Relaxed surfaces of MnMoO4 (P2/c)

Miller indices refer to the conventional cell with roughly a = 4.8 Å, b = 5.8 Å, c = 5.0 Å, beta = 90.6°. A slab's termination, or an adsorbate's site, needn't be the most stable one. Unless it was free, the lattice is the bulk crystal's, which may come from another functional.

A (110) slab (12 Mn, 12 Mo and 48 O atoms), relaxed in r2SCAN+U:
72
Lattice="4.9583 0 0 0.1035 15.0065 0 0 0 24.844" pbc="T T F"
O 1.424 0.645 6.348
O 1.815 6.114 6.918
O 1.004 9.068 6.895
O 1.844 12.858 7.015
Mn 1.4 11.003 7.516
Mo 1.312 14.488 7.561
Mo 1.075 7.514 7.745
O 4.542 14.332 7.915
Mn 1.717 4.428 8.009
O 4.429 6.917 8.125
O 2.992 2.87 8.23
O 3.191 10.294 8.242
O 1.959 0.057 9.15
O 1.946 7.714 9.292
O 0.427 11.381 9.341
O 0.247 3.964 9.35
Mo 3.714 2.889 9.828
Mn 3.807 14.183 9.8
Mo 3.829 10.405 9.862
O 2.644 4.888 9.986
Mn 3.679 6.727 10.038
O 4.461 1.302 10.066
O 2.872 12.342 10.099
O 4.531 8.788 10.157
O 2.19 2.642 10.921
O 2.313 10.14 10.969
O 0.573 13.663 10.954
Mn 1.263 0.761 11.111
O 0.495 6.153 11.054
Mo 1.349 12.071 11.173
Mo 1.197 4.538 11.269
Mn 1.283 8.372 11.322
O 4.637 3.571 11.723
O 4.805 11.053 11.692
O 3.066 14.808 11.949
O 2.972 7.262 11.99
O 1.998 4.624 12.846
O 2.091 12.17 12.805
O 0.323 0.855 13.073
O 0.258 8.379 13.103
Mn 3.78 11.06 13.474
Mo 3.866 14.894 13.526
Mo 3.714 7.361 13.623
Mn 3.697 3.664 13.685
O 4.568 13.278 13.742
O 4.49 5.769 13.841
O 2.751 9.292 13.827
O 2.769 1.783 13.875
O 0.532 10.644 14.638
O 0.498 3.123 14.73
O 2.192 7.089 14.697
Mn 1.385 12.705 14.758
O 2.419 14.544 14.81
Mo 1.234 9.026 14.934
Mo 1.245 1.536 14.968
Mn 1.256 5.249 14.995
O 4.713 0.461 15.445
O 4.636 8.051 15.455
O 3.117 11.718 15.503
O 3 4.368 15.645
O 1.967 1.555 16.565
O 1.873 9.138 16.553
O 0.634 12.515 16.671
Mn 3.346 15.004 16.787
O 0.522 5.1 16.88
Mo 3.989 11.918 17.051
Mo 3.751 4.944 17.235
Mn 3.663 8.429 17.28
O 3.219 6.574 17.78
O 4.059 10.363 17.9
O 3.248 13.317 17.878
O 3.535 3.78 18.448
